Relaxed crystal structures

La11Cu4In9 (Cmmm), relaxed in r2SCAN+rVV10:
{"group": "Cmmm", "cell": {"a": 15.009, "b": 22.481, "c": 3.88}, "sites": [["La", "2a", 0, 0, 0], ["La", "4g", 0.3103, 0, 0], ["La", "4i", 0, 0.1617, 0], ["La", "4i", 0, 0.3735, 0], ["La", "8p", 0.2396, 0.1756, 0], ["Cu", "8q", 0.1535, 0.3984, 0.5], ["In", "2c", 0.5, 0, 0.5], ["In", "8q", 0.1011, 0.2672, 0.5], ["In", "8q", 0.1516, 0.0701, 0.5]]}

LaAgIn5 (P4/mmm), relaxed in r2SCAN+rVV10:
{"group": "P4/mmm", "cell": {"a": 4.838, "c": 7.583}, "sites": [["La", "1a", 0, 0, 0], ["Ag", "1b", 0, 0, 0.5], ["In", "1c", 0.5, 0.5, 0], ["In", "4i", 0, 0.5, 0.2976]]}

La4Al3O10 (I4/mmm), relaxed in r2SCAN+rVV10:
{"group": "I4/mmm", "cell": {"a": 3.769, "c": 27.664}, "sites": [["La", "4e", 0, 0, 0.2962], ["La", "4e", 0, 0, 0.4317], ["Al", "2a", 0, 0, 0], ["Al", "4e", 0, 0, 0.1373], ["O", "4c", 0, 0.5, 0], ["O", "4e", 0, 0, 0.0686], ["O", "4e", 0, 0, 0.2082], ["O", "8g", 0, 0.5, 0.1368]]}

La2CdIn5 (I4/mmm), relaxed in r2SCAN+rVV10:
{"group": "I4/mmm", "cell": {"a": 6.697, "c": 9.4}, "sites": [["La", "4c", 0, 0.5, 0], ["Cd", "2a", 0, 0, 0], ["In", "2b", 0, 0, 0.5], ["In", "8f", 0.25, 0.25, 0.25]]}

LaIn3 (Pm-3m), relaxed in r2SCAN+rVV10:
{"group": "Pm-3m", "cell": {"a": 4.737}, "sites": [["La", "1a", 0, 0, 0], ["In", "3c", 0, 0.5, 0.5]]}

La2CdIn5 (P4/mmm), relaxed in r2SCAN+rVV10:
{"group": "P4/mmm", "cell": {"a": 4.738, "c": 9.4}, "sites": [["La", "1a", 0, 0, 0], ["La", "1b", 0, 0, 0.5], ["Cd", "1c", 0.5, 0.5, 0], ["In", "1d", 0.5, 0.5, 0.5], ["In", "4i", 0, 0.5, 0.2471]]}

LaN (Fm-3m), relaxed in r2SCAN+rVV10:
{"group": "Fm-3m", "cell": {"a": 5.29}, "sites": [["La", "4a", 0, 0, 0], ["N", "4b", 0.5, 0.5, 0.5]]}
